Relaxed structures: Fm-3m NbN(100) on Fm-3m BaS(100)

2 cells of NbN(100) on 1 of BaS(100), with [010] along [011]; the film is strained by +2.6% and +2.6% in the plane and −0.7% along its normal. The learned potential PET-MAD placed the film on the substrate, for up to three pairs of terminations. DFT then relaxed up to 6 Å on each side of the interface, with the rest of the substrate held and the rest of the film rigid, and the same atoms of each slab alone.

The interface (6 Ba, 12 N, 12 Nb and 6 S atoms), relaxed in r2SCAN+rVV10:
36
Lattice="4.517 0 0 0 4.517 0 0 0 43.2" pbc="T T F"
S 0.002 0.002 6.773
Ba 2.262 2.259 6.767
Ba 0.004 0.004 9.907
S 2.26 2.264 9.899
S 0 0 13.116
Ba 2.259 2.259 13.116
Ba 0 0 16.31
S 2.259 2.259 16.31
Ba 2.288 2.248 19.512
S 0.027 4.51 19.499
Ba 0.102 4.439 22.637
S 2.272 2.31 22.687
N 4.125 2.927 25.399
N 1.738 0.557 25.452
Nb 1.951 2.742 25.541
Nb 3.974 0.737 25.709
Nb 3.87 2.762 27.602
N 1.629 2.951 27.622
N 4.012 0.474 27.725
Nb 1.733 0.693 27.685
Nb 1.824 2.693 29.749
N 1.991 0.449 29.844
N 4.07 2.888 29.807
Nb 4.272 0.663 29.871
Nb 1.721 0.563 31.973
N 3.979 0.563 31.973
N 1.721 2.821 31.973
Nb 3.979 2.821 31.973
N 1.731 0.576 34.118
N 3.99 2.835 34.118
Nb 3.99 0.576 34.269
Nb 1.732 2.834 34.269
Nb 1.727 0.57 36.187
Nb 3.985 2.828 36.187
N 3.988 0.571 36.449
N 1.729 2.829 36.449

The strained slab of Fm-3m NbN(100) alone (12 N and 12 Nb atoms), relaxed in r2SCAN+rVV10:
24
Lattice="4.517 0 0 0 4.517 0 0 0 25.6" pbc="T T F"
N 2.005 0.528 7.255
N 4.268 2.824 7.254
Nb 4.287 0.619 7.532
Nb 2.045 2.733 7.534
Nb 1.903 0.674 9.528
Nb 4.12 2.679 9.521
N 1.88 2.948 9.55
N 4.178 0.407 9.553
N 2.093 0.436 11.688
Nb 4.362 0.66 11.707
Nb 2.079 2.68 11.695
N 4.328 2.9 11.684
Nb 1.851 0.535 13.842
N 4.109 0.535 13.842
N 1.851 2.794 13.842
Nb 4.109 2.794 13.842
N 1.861 0.549 15.987
N 4.12 2.808 15.987
Nb 4.12 0.548 16.138
Nb 1.862 2.807 16.138
Nb 1.857 0.543 18.056
Nb 4.115 2.801 18.056
N 4.117 0.544 18.318
N 1.859 2.802 18.318
